Relaxed structures: Fm-3m Fe3Si(110) on I-42d AgInS2(110)

2 cells of Fe3Si(110) on 1 of AgInS2(110), with [1-12] along [1-11]; the film is strained by +4.8% and +0.1% in the plane and −2.7% along its normal. The learned potential PET-MAD placed the film on the substrate, for up to three pairs of terminations. DFT then relaxed up to 6 Å on each side of the interface, with the rest of the substrate held and the rest of the film rigid, and the same atoms of each slab alone.

The interface (11 Ag, 36 Fe, 11 In, 22 S and 12 Si atoms), relaxed in r2SCAN+rVV10:
92
Lattice="6.9847 0 0 -2.0399 6.6801 0 0 0 46.08" pbc="T T F"
S 2.33 0.765 6.514
S 4.901 4.124 7.027
In -1.606 6.461 7.525
Ag 2.694 2.942 7.563
Ag 3.2 0.148 8.789
S 5.764 0.765 9.04
In 5.97 3.222 9.045
S 1.252 4.226 9.155
S 2.403 0.873 11.137
In 2.472 3.355 11.124
S 4.822 4.103 11.076
Ag -2.015 6.637 11.143
In 3.492 0 13.2
S 5.831 0.801 13.242
Ag -1.02 3.34 13.2
S 1.37 4.209 13.157
S 2.339 0.801 15.235
In 0 0 15.278
Ag 2.472 3.34 15.278
S 4.862 4.209 15.32
S 5.882 0.869 17.313
Ag 3.492 0 17.355
In -1.02 3.34 17.355
S 1.319 4.141 17.398
Ag 0 0 19.433
In 2.472 3.34 19.433
S 4.811 4.141 19.391
S 2.39 0.869 19.476
In 3.492 0 21.511
Ag -1.02 3.34 21.511
S 1.37 4.209 21.469
S 5.831 0.801 21.554
Ag 2.698 3.35 23.408
S 2.33 0.838 23.541
In -2.033 6.665 23.579
S 5.011 4.2 23.727
S 5.803 0.816 25.587
S 1.491 4.05 25.599
Ag 3.294 0.006 25.69
In -0.882 3.312 25.787
Ag -0.14 0.5 27.776
In 2.362 4.413 27.831
S 2.703 0.211 28.2
S 5.304 3.528 28.182
Fe -0.666 2.363 29.84
Fe 1.371 0.869 29.915
Fe 3.825 1.641 29.914
Fe 3.924 4.144 29.879
Fe -0.665 4.973 29.889
Fe 1.661 5.814 29.915
Si 1.569 3.289 30.141
Si 3.983 6.586 30.093
Fe 4.903 0.787 31.924
Fe 2.71 2.409 31.939
Si 5.053 3.264 31.874
Fe 0.379 4.124 31.928
Fe 2.777 4.937 31.906
Fe 5.177 5.744 31.91
Si 0.534 6.616 31.896
Fe 0.302 1.592 31.956
Fe 1.436 0.714 33.901
Fe 3.784 1.565 33.916
Fe 6.124 2.414 33.902
Si 1.512 3.224 33.882
Fe 3.893 4.066 33.883
Fe -0.736 4.907 33.91
Fe 1.624 5.747 33.896
Si 4.003 6.581 33.869
Fe 4.905 0.723 35.872
Fe 0.284 1.558 35.872
Fe 2.649 2.393 35.872
Si 5.013 3.228 35.872
Fe 0.393 4.063 35.872
Fe 2.757 4.898 35.872
Fe 5.121 5.733 35.872
Si 0.501 6.568 35.872
Fe 1.412 0.723 37.802
Fe 3.777 1.558 37.802
Fe 6.141 2.393 37.802
Si 1.521 3.228 37.802
Fe 3.885 4.063 37.802
Fe -0.736 4.898 37.802
Fe 1.629 5.733 37.802
Si 3.993 6.568 37.802
Fe 4.905 0.723 39.732
Fe 0.284 1.558 39.732
Fe 2.649 2.393 39.732
Si 5.013 3.228 39.732
Fe 0.393 4.063 39.732
Fe 2.757 4.898 39.732
Fe 5.121 5.733 39.732
Si 0.501 6.568 39.732

The strained slab of Fm-3m Fe3Si(110) alone (36 Fe and 12 Si atoms), relaxed in r2SCAN+rVV10:
48
Lattice="6.9847 0 0 -2.0399 6.6801 0 0 0 23.04" pbc="T T F"
Fe 1.394 0.65 6.481
Fe 6.126 2.318 6.481
Fe 3.867 3.99 6.481
Fe 1.613 5.658 6.481
Si 1.504 3.154 6.552
Si 3.976 6.494 6.552
Fe 3.761 1.484 6.656
Fe -0.752 4.824 6.656
Fe 4.897 0.644 8.534
Fe 0.269 1.485 8.533
Fe 2.625 2.326 8.534
Si 4.998 3.155 8.527
Fe 0.385 3.984 8.534
Fe 2.742 4.825 8.533
Fe 5.098 5.666 8.534
Si 0.485 6.495 8.527
Fe 1.418 0.636 10.509
Fe 3.762 1.486 10.513
Fe 6.107 2.335 10.509
Si 1.506 3.155 10.513
Fe 3.89 3.976 10.509
Fe -0.75 4.826 10.513
Fe 1.594 5.675 10.509
Si 3.978 6.495 10.513
Fe 4.891 0.652 12.485
Fe 0.271 1.487 12.485
Fe 2.635 2.322 12.485
Si 4.999 3.157 12.485
Fe 0.379 3.992 12.485
Fe 2.743 4.827 12.485
Fe 5.107 5.662 12.485
Si 0.487 6.497 12.485
Fe 1.399 0.652 14.414
Fe 3.763 1.487 14.414
Fe 6.127 2.322 14.414
Si 1.507 3.157 14.414
Fe 3.871 3.992 14.414
Fe -0.749 4.827 14.414
Fe 1.615 5.662 14.414
Si 3.979 6.497 14.414
Fe 4.891 0.652 16.344
Fe 0.271 1.487 16.344
Fe 2.635 2.322 16.344
Si 4.999 3.157 16.344
Fe 0.379 3.992 16.344
Fe 2.743 4.827 16.344
Fe 5.107 5.662 16.344
Si 0.487 6.497 16.344
